Relaxed structures from a DFT study of a single Mo adatom on bare β-Mo2N(001)

They can include metastable forms and reference structures, such as a clean host or a free molecule. Learned potentials proposed many of the starting structures, and made any amorphous part.

A clean slab (64 Mo and 32 N atoms), relaxed in r2SCAN+rVV10 with the first 48 atoms held:
96
Lattice="12.0144 0 0 0 12.0144 0 0 0 21.9" pbc="T T F"
Mo 3.004 0 2
Mo 9.011 0 2
Mo 0 3.004 2
Mo 6.007 3.004 2
Mo 3.004 6.007 2
Mo 9.011 6.007 2
Mo 0 9.011 2
Mo 6.007 9.011 2
N 4.505 1.502 2.111
N 10.513 1.502 2.111
N 1.502 4.505 2.111
N 7.509 4.505 2.111
N 4.505 7.509 2.111
N 10.513 7.509 2.111
N 1.502 10.513 2.111
N 7.509 10.513 2.111
Mo 0 0 2.221
Mo 6.007 0 2.221
Mo 3.004 3.004 2.221
Mo 9.011 3.004 2.221
Mo 0 6.007 2.221
Mo 6.007 6.007 2.221
Mo 3.004 9.011 2.221
Mo 9.011 9.011 2.221
Mo 1.502 1.502 3.975
Mo 7.509 1.502 3.975
Mo 4.505 4.505 3.975
Mo 10.513 4.505 3.975
Mo 1.502 7.509 3.975
Mo 7.509 7.509 3.975
Mo 4.505 10.513 3.975
Mo 10.513 10.513 3.975
N 3.004 0 4.085
N 9.011 0 4.085
N 0 3.004 4.085
N 6.007 3.004 4.085
N 3.004 6.007 4.085
N 9.011 6.007 4.085
N 0 9.011 4.085
N 6.007 9.011 4.085
Mo 4.505 1.502 4.196
Mo 10.513 1.502 4.196
Mo 1.502 4.505 4.196
Mo 7.509 4.505 4.196
Mo 4.505 7.509 4.196
Mo 10.513 7.509 4.196
Mo 1.502 10.513 4.196
Mo 7.509 10.513 4.196
N 1.502 1.502 6.078
N 7.509 1.502 6.078
N 4.505 4.505 6.078
N 10.513 4.505 6.078
N 1.502 7.509 6.078
N 7.509 7.509 6.078
N 4.505 10.513 6.078
N 10.513 10.513 6.078
Mo 0 0 6.183
Mo 6.007 0 6.183
Mo 3.004 3.004 6.183
Mo 9.011 3.004 6.183
Mo 0 6.007 6.183
Mo 6.007 6.007 6.183
Mo 3.004 9.011 6.183
Mo 9.011 9.011 6.183
Mo 3.004 0 6.305
Mo 9.011 0 6.305
Mo 0 3.004 6.305
Mo 6.007 3.004 6.305
Mo 3.004 6.007 6.305
Mo 9.011 6.007 6.305
Mo 0 9.011 6.305
Mo 6.007 9.011 6.305
Mo 4.505 1.502 7.962
Mo 10.513 1.502 7.962
Mo 1.502 4.505 7.962
Mo 7.509 4.505 7.962
Mo 4.505 7.509 7.962
Mo 10.513 7.509 7.962
Mo 1.502 10.513 7.962
Mo 7.509 10.513 7.962
Mo 1.502 1.502 8.068
Mo 7.509 1.502 8.068
Mo 4.505 4.505 8.068
Mo 10.513 4.505 8.068
Mo 1.502 7.509 8.068
Mo 7.509 7.509 8.068
Mo 4.505 10.513 8.068
Mo 10.513 10.513 8.068
N 0 0 8.364
N 6.007 0 8.364
N 3.004 3.004 8.364
N 9.011 3.004 8.364
N 0 6.007 8.364
N 6.007 6.007 8.364
N 3.004 9.011 8.364
N 9.011 9.011 8.364

A clean slab (64 Mo and 32 N atoms), relaxed in rev-vdW-DF2 with the first 48 atoms held:
96
Lattice="12.0144 0 0 0 12.0144 0 0 0 21.9" pbc="T T F"
Mo 3.004 0 2
Mo 9.011 0 2
Mo 0 3.004 2
Mo 6.007 3.004 2
Mo 3.004 6.007 2
Mo 9.011 6.007 2
Mo 0 9.011 2
Mo 6.007 9.011 2
N 4.505 1.502 2.111
N 10.513 1.502 2.111
N 1.502 4.505 2.111
N 7.509 4.505 2.111
N 4.505 7.509 2.111
N 10.513 7.509 2.111
N 1.502 10.513 2.111
N 7.509 10.513 2.111
Mo 0 0 2.221
Mo 6.007 0 2.221
Mo 3.004 3.004 2.221
Mo 9.011 3.004 2.221
Mo 0 6.007 2.221
Mo 6.007 6.007 2.221
Mo 3.004 9.011 2.221
Mo 9.011 9.011 2.221
Mo 1.502 1.502 3.975
Mo 7.509 1.502 3.975
Mo 4.505 4.505 3.975
Mo 10.513 4.505 3.975
Mo 1.502 7.509 3.975
Mo 7.509 7.509 3.975
Mo 4.505 10.513 3.975
Mo 10.513 10.513 3.975
N 3.004 0 4.085
N 9.011 0 4.085
N 0 3.004 4.085
N 6.007 3.004 4.085
N 3.004 6.007 4.085
N 9.011 6.007 4.085
N 0 9.011 4.085
N 6.007 9.011 4.085
Mo 4.505 1.502 4.196
Mo 10.513 1.502 4.196
Mo 1.502 4.505 4.196
Mo 7.509 4.505 4.196
Mo 4.505 7.509 4.196
Mo 10.513 7.509 4.196
Mo 1.502 10.513 4.196
Mo 7.509 10.513 4.196
N 1.502 1.502 6.093
N 7.509 1.502 6.093
N 4.505 4.505 6.093
N 10.513 4.505 6.093
N 1.502 7.509 6.093
N 7.509 7.509 6.093
N 4.505 10.513 6.093
N 10.513 10.513 6.093
Mo 0 0 6.196
Mo 6.007 0 6.196
Mo 3.004 3.004 6.196
Mo 9.011 3.004 6.196
Mo 0 6.007 6.196
Mo 6.007 6.007 6.196
Mo 3.004 9.011 6.196
Mo 9.011 9.011 6.196
Mo 3.004 0 6.316
Mo 9.011 0 6.316
Mo 0 3.004 6.316
Mo 6.007 3.004 6.316
Mo 3.004 6.007 6.316
Mo 9.011 6.007 6.316
Mo 0 9.011 6.316
Mo 6.007 9.011 6.316
Mo 4.505 1.502 7.996
Mo 10.513 1.502 7.996
Mo 1.502 4.505 7.996
Mo 7.509 4.505 7.996
Mo 4.505 7.509 7.996
Mo 10.513 7.509 7.996
Mo 1.502 10.513 7.996
Mo 7.509 10.513 7.996
Mo 1.502 1.502 8.092
Mo 7.509 1.502 8.092
Mo 4.505 4.505 8.092
Mo 10.513 4.505 8.092
Mo 1.502 7.509 8.092
Mo 7.509 7.509 8.092
Mo 4.505 10.513 8.092
Mo 10.513 10.513 8.092
N 0 0 8.38
N 6.007 0 8.38
N 3.004 3.004 8.38
N 9.011 3.004 8.38
N 0 6.007 8.38
N 6.007 6.007 8.38
N 3.004 9.011 8.38
N 9.011 9.011 8.38

A clean slab (64 Mo and 32 N atoms), relaxed in RPBE with the first 48 atoms held:
96
Lattice="12.0144 0 0 0 12.0144 0 0 0 21.9" pbc="T T F"
Mo 3.004 0 2
Mo 9.011 0 2
Mo 0 3.004 2
Mo 6.007 3.004 2
Mo 3.004 6.007 2
Mo 9.011 6.007 2
Mo 0 9.011 2
Mo 6.007 9.011 2
N 4.505 1.502 2.111
N 10.513 1.502 2.111
N 1.502 4.505 2.111
N 7.509 4.505 2.111
N 4.505 7.509 2.111
N 10.513 7.509 2.111
N 1.502 10.513 2.111
N 7.509 10.513 2.111
Mo 0 0 2.221
Mo 6.007 0 2.221
Mo 3.004 3.004 2.221
Mo 9.011 3.004 2.221
Mo 0 6.007 2.221
Mo 6.007 6.007 2.221
Mo 3.004 9.011 2.221
Mo 9.011 9.011 2.221
Mo 1.502 1.502 3.975
Mo 7.509 1.502 3.975
Mo 4.505 4.505 3.975
Mo 10.513 4.505 3.975
Mo 1.502 7.509 3.975
Mo 7.509 7.509 3.975
Mo 4.505 10.513 3.975
Mo 10.513 10.513 3.975
N 3.004 0 4.085
N 9.011 0 4.085
N 0 3.004 4.085
N 6.007 3.004 4.085
N 3.004 6.007 4.085
N 9.011 6.007 4.085
N 0 9.011 4.085
N 6.007 9.011 4.085
Mo 4.505 1.502 4.196
Mo 10.513 1.502 4.196
Mo 1.502 4.505 4.196
Mo 7.509 4.505 4.196
Mo 4.505 7.509 4.196
Mo 10.513 7.509 4.196
Mo 1.502 10.513 4.196
Mo 7.509 10.513 4.196
N 1.502 1.502 6.134
N 7.509 1.502 6.134
N 4.505 4.505 6.134
N 10.513 4.505 6.134
N 1.502 7.509 6.134
N 7.509 7.509 6.134
N 4.505 10.513 6.134
N 10.513 10.513 6.134
Mo 0 0 6.258
Mo 6.007 0 6.258
Mo 3.004 3.004 6.258
Mo 9.011 3.004 6.258
Mo 0 6.007 6.258
Mo 6.007 6.007 6.258
Mo 3.004 9.011 6.258
Mo 9.011 9.011 6.258
Mo 3.004 0 6.361
Mo 9.011 0 6.361
Mo 0 3.004 6.361
Mo 6.007 3.004 6.361
Mo 3.004 6.007 6.361
Mo 9.011 6.007 6.361
Mo 0 9.011 6.361
Mo 6.007 9.011 6.361
Mo 1.502 1.502 8.148
Mo 4.505 1.502 8.063
Mo 7.509 1.502 8.148
Mo 10.513 1.502 8.063
Mo 1.502 4.505 8.063
Mo 4.505 4.505 8.148
Mo 7.509 4.505 8.063
Mo 10.513 4.505 8.148
Mo 1.502 7.509 8.148
Mo 4.505 7.509 8.063
Mo 7.509 7.509 8.148
Mo 10.513 7.509 8.063
Mo 1.502 10.513 8.063
Mo 4.505 10.513 8.148
Mo 7.509 10.513 8.063
Mo 10.513 10.513 8.148
N 0 0 8.478
N 6.007 0 8.478
N 3.004 3.004 8.478
N 9.011 3.004 8.478
N 0 6.007 8.478
N 6.007 6.007 8.478
N 3.004 9.011 8.478
N 9.011 9.011 8.478
